Relaxed surfaces of CaYPt4Si4 (P4mm)

Miller indices refer to the conventional cell with roughly a = 4.2 Å, c = 10.0 Å. A slab's termination, or an adsorbate's site, needn't be the most stable one. Unless it was free, the lattice is the bulk crystal's, which may come from another functional.

A (100) slab with Ca3Pt6Si6 beyond the crystal's formula (Ca4Pt10Si10Y), relaxed in r2SCAN:
25
Lattice="4.1746 0 0 0 9.9073 0 0 0 23.6493" pbc="T T F"
Pt 2.087 1.115 7.598
Si 0 2.354 7.587
Si 2.087 8.536 7.589
Ca 2.087 5.041 7.669
Pt 0 7.52 7.968
Si 2.087 2.436 9.624
Pt 0 3.699 9.633
Ca 0 0.039 9.74
Si 0 6.057 9.85
Pt 2.087 7.388 9.87
Pt 2.087 1.345 11.825
Si 0 2.554 11.825
Y 2.087 4.809 11.825
Pt 0 7.422 11.825
Si 2.087 8.842 11.825
Si 0 6.057 13.8
Pt 2.087 7.388 13.779
Ca 0 0.039 13.91
Si 2.087 2.436 14.025
Pt 0 3.699 14.017
Pt 0 7.52 15.682
Ca 2.087 5.041 15.98
Pt 2.087 1.115 16.051
Si 0 2.354 16.063
Si 2.087 8.536 16.06

A (100) slab with CaPt2Si2 beyond the crystal's formula (Ca3Pt10Si10Y2), relaxed in r2SCAN:
25
Lattice="4.1746 0 0 0 9.9073 0 0 0 23.6493" pbc="T T F"
Si 2.087 2.586 7.56
Si 0 6.259 7.619
Pt 0 3.811 7.654
Ca 0 9.797 7.689
Pt 2.087 7.269 7.974
Pt 2.087 1.232 9.613
Si 0 2.462 9.657
Y 2.087 4.844 9.76
Si 2.087 8.767 9.839
Pt 0 7.398 9.867
Ca 0 0.059 11.825
Si 2.087 2.341 11.825
Pt 0 3.603 11.825
Si 0 5.974 11.825
Pt 2.087 7.375 11.825
Pt 0 7.398 13.782
Si 2.087 8.767 13.81
Y 2.087 4.844 13.889
Pt 2.087 1.232 14.036
Si 0 2.462 13.992
Pt 2.087 7.269 15.675
Pt 0 3.811 15.995
Si 0 6.259 16.031
Ca 0 9.797 15.96
Si 2.087 2.586 16.089

A (100) slab with Ca2Pt4Si2 beyond the crystal's formula (Ca8Pt28Si26Y6), relaxed in r2SCAN:
68
Lattice="4.1746 0 0 0 19.8145 0 0 0 27.8239" pbc="T T F"
Si 2.087 2.583 7.548
Pt 0 3.804 7.626
Si 0 16.368 7.563
Si 0 6.238 7.682
Ca 0 19.736 7.66
Ca 0 9.613 7.8
Pt 2.087 7.272 8.025
Pt 0 14.058 7.957
Pt 2.087 17.334 8.013
Si 0 12.287 9.548
Pt 2.087 1.228 9.598
Si 0 2.447 9.609
Pt 2.087 11.071 9.652
Y 2.087 14.751 9.7
Y 2.087 4.85 9.763
Si 2.087 8.722 9.902
Pt 0 17.339 9.944
Si 2.087 18.696 9.923
Pt 0 7.346 9.955
Si 2.087 12.333 11.735
Pt 0 13.533 11.747
Si 2.087 2.372 11.759
Pt 0 3.608 11.756
Ca 0 0.052 11.863
Si 0 5.965 11.914
Pt 2.087 7.373 11.946
Ca 0 9.951 11.854
Si 0 15.895 11.895
Pt 2.087 17.28 11.914
Pt 2.087 1.247 13.912
Si 0 2.465 13.912
Y 2.087 4.769 13.912
Pt 0 7.35 13.912
Si 2.087 8.801 13.912
Pt 2.087 11.193 13.912
Si 0 12.382 13.912
Y 2.087 14.692 13.912
Pt 0 17.244 13.912
Si 2.087 18.684 13.912
Si 0 5.965 15.91
Pt 2.087 7.373 15.878
Si 0 15.895 15.929
Pt 2.087 17.28 15.909
Ca 0 0.052 15.961
Ca 0 9.951 15.97
Si 2.087 2.372 16.064
Pt 0 3.608 16.068
Si 2.087 12.333 16.089
Pt 0 13.533 16.077
Pt 0 7.346 17.869
Si 2.087 8.722 17.922
Pt 0 17.339 17.88
Si 2.087 18.696 17.901
Y 2.087 4.85 18.061
Y 2.087 14.751 18.124
Pt 2.087 1.228 18.226
Si 0 2.447 18.214
Pt 2.087 11.071 18.172
Si 0 12.287 18.275
Pt 2.087 7.272 19.799
Pt 2.087 17.334 19.811
Pt 0 14.058 19.867
Ca 0 9.613 20.024
Si 0 6.238 20.142
Pt 0 3.804 20.198
Ca 0 19.736 20.164
Si 2.087 2.583 20.276
Si 0 16.368 20.261

A (100) slab with Ca2 beyond the crystal's formula (Ca8Pt24Si24Y6), relaxed in r2SCAN:
62
Lattice="4.1746 0 0 0 19.8145 0 0 0 27.8239" pbc="T T F"
Si 2.087 2.583 7.563
Pt 0 3.801 7.729
Si 0 6.255 7.705
Ca 0 0.108 7.796
Ca 0 9.666 7.854
Pt 2.087 7.297 8.056
Si 0 12.446 9.512
Pt 2.087 1.148 9.625
Pt 2.087 11.215 9.609
Si 0 2.429 9.695
Si 2.087 18.488 9.684
Y 2.087 4.876 9.78
Si 2.087 8.82 9.902
Y 2.087 14.763 9.872
Pt 0 17.388 9.913
Pt 0 7.422 9.974
Si 2.087 2.362 11.749
Pt 0 3.635 11.79
Ca 0 10.014 11.842
Si 2.087 12.353 11.761
Pt 0 13.596 11.775
Ca 0 19.797 11.811
Si 0 6.002 11.917
Pt 2.087 7.414 11.941
Si 0 15.96 11.861
Pt 2.087 17.262 11.892
Pt 2.087 1.236 13.912
Si 0 2.445 13.912
Y 2.087 4.797 13.912
Pt 0 7.393 13.912
Si 2.087 8.828 13.912
Pt 2.087 11.209 13.912
Si 0 12.416 13.912
Y 2.087 14.722 13.912
Pt 0 17.267 13.912
Si 2.087 18.656 13.912
Si 0 6.002 15.907
Pt 2.087 7.414 15.883
Pt 2.087 17.262 15.932
Pt 0 3.635 16.034
Ca 0 10.014 15.982
Pt 0 13.596 16.049
Si 0 15.96 15.963
Ca 0 19.797 16.013
Si 2.087 2.362 16.075
Si 2.087 12.353 16.063
Pt 0 7.422 17.85
Si 2.087 8.82 17.922
Pt 0 17.388 17.911
Y 2.087 4.876 18.044
Y 2.087 14.763 17.952
Si 0 2.429 18.129
Si 2.087 18.488 18.14
Pt 2.087 1.148 18.199
Pt 2.087 11.215 18.215
Si 0 12.446 18.312
Pt 2.087 7.297 19.768
Ca 0 0.108 20.028
Ca 0 9.666 19.97
Pt 0 3.801 20.095
Si 0 6.255 20.119
Si 2.087 2.583 20.261

A (100) slab with Ca2Pt2Si6 beyond the crystal's formula (Ca6Pt18Si22Y4), relaxed in r2SCAN:
50
Lattice="8.3493 0 0 0 9.9073 0 0 0 23.6493" pbc="T T F"
Si 2.076 2.593 7.518
Si 6.273 2.593 7.518
Si 0 3.872 7.543
Si 0 6.297 7.536
Si 4.175 6.167 7.619
Ca 0 9.764 7.664
Ca 4.175 9.866 7.704
Pt 4.175 3.77 7.754
Pt 2.11 7.232 7.967
Pt 6.239 7.232 7.967
Pt 2.049 1.253 9.633
Pt 6.3 1.253 9.633
Si 0 2.518 9.617
Si 4.175 2.429 9.722
Y 2.075 4.822 9.777
Y 6.274 4.822 9.777
Pt 4.175 7.424 9.842
Si 2.07 8.758 9.814
Si 6.279 8.758 9.814
Pt 0 7.387 9.863
Ca 0 0.03 11.825
Ca 4.175 0.031 11.825
Si 2.099 2.362 11.825
Si 6.25 2.362 11.825
Pt 0 3.61 11.825
Pt 4.175 3.63 11.825
Si 0 6.002 11.825
Si 4.175 6.002 11.825
Pt 2.111 7.377 11.825
Pt 6.238 7.377 11.825
Pt 0 7.387 13.786
Pt 4.175 7.424 13.808
Si 2.07 8.758 13.835
Si 6.279 8.758 13.835
Si 4.175 2.429 13.927
Y 2.075 4.822 13.873
Y 6.274 4.822 13.873
Pt 2.049 1.253 14.016
Pt 6.3 1.253 14.016
Si 0 2.518 14.032
Pt 2.11 7.232 15.682
Pt 6.239 7.232 15.682
Pt 4.175 3.77 15.896
Ca 4.175 9.866 15.946
Si 4.175 6.167 16.03
Ca 0 9.764 15.986
Si 2.076 2.593 16.131
Si 6.273 2.593 16.131
Si 0 3.872 16.107
Si 0 6.297 16.113

A (100) slab with Pt4Si4 beyond the crystal's formula (Ca6Pt28Si28Y6), relaxed in r2SCAN:
68
Lattice="8.3493 0 0 0 9.9073 0 0 0 27.8239" pbc="T T F"
Si 2.095 2.615 7.626
Si 6.254 2.615 7.626
Pt 0 3.841 7.678
Pt 4.175 3.853 7.664
Si 0 6.267 7.693
Si 4.175 6.276 7.682
Ca 4.175 9.735 7.687
Pt 2.09 7.254 8.062
Pt 6.259 7.254 8.062
Pt 2.102 1.208 9.601
Pt 6.247 1.208 9.601
Si 0 2.386 9.586
Si 4.175 2.439 9.615
Y 2.089 4.883 9.767
Y 6.261 4.883 9.767
Pt 0 7.401 9.935
Si 2.064 8.763 9.896
Si 6.286 8.763 9.896
Pt 4.175 7.431 9.965
Pt 0 3.629 11.727
Pt 4.175 3.626 11.742
Ca 0 0.054 11.84
Si 2.082 2.388 11.752
Si 6.267 2.388 11.752
Ca 4.175 0.051 11.85
Si 0 5.993 11.9
Si 4.175 5.99 11.904
Pt 2.084 7.383 11.933
Pt 6.266 7.383 11.933
Pt 2.085 1.272 13.912
Pt 6.264 1.272 13.912
Si 0 2.495 13.912
Si 4.175 2.484 13.912
Y 2.09 4.78 13.912
Y 6.259 4.78 13.912
Pt 0 7.344 13.912
Pt 4.175 7.354 13.912
Si 2.083 8.799 13.912
Si 6.266 8.799 13.912
Si 0 5.993 15.924
Si 4.175 5.99 15.92
Pt 2.084 7.383 15.891
Pt 6.266 7.383 15.891
Ca 0 0.054 15.984
Ca 4.175 0.051 15.974
Si 2.082 2.388 16.072
Si 6.267 2.388 16.072
Pt 0 3.629 16.097
Pt 4.175 3.626 16.082
Pt 0 7.401 17.889
Pt 4.175 7.431 17.859
Si 2.064 8.763 17.928
Si 6.286 8.763 17.928
Y 2.089 4.883 18.057
Y 6.261 4.883 18.057
Pt 2.102 1.208 18.223
Pt 6.247 1.208 18.223
Si 0 2.386 18.238
Si 4.175 2.439 18.209
Pt 2.09 7.254 19.762
Pt 6.259 7.254 19.762
Pt 0 3.841 20.146
Si 0 6.267 20.131
Si 4.175 6.276 20.142
Ca 4.175 9.735 20.137
Si 2.095 2.615 20.198
Si 6.254 2.615 20.198
Pt 4.175 3.853 20.16
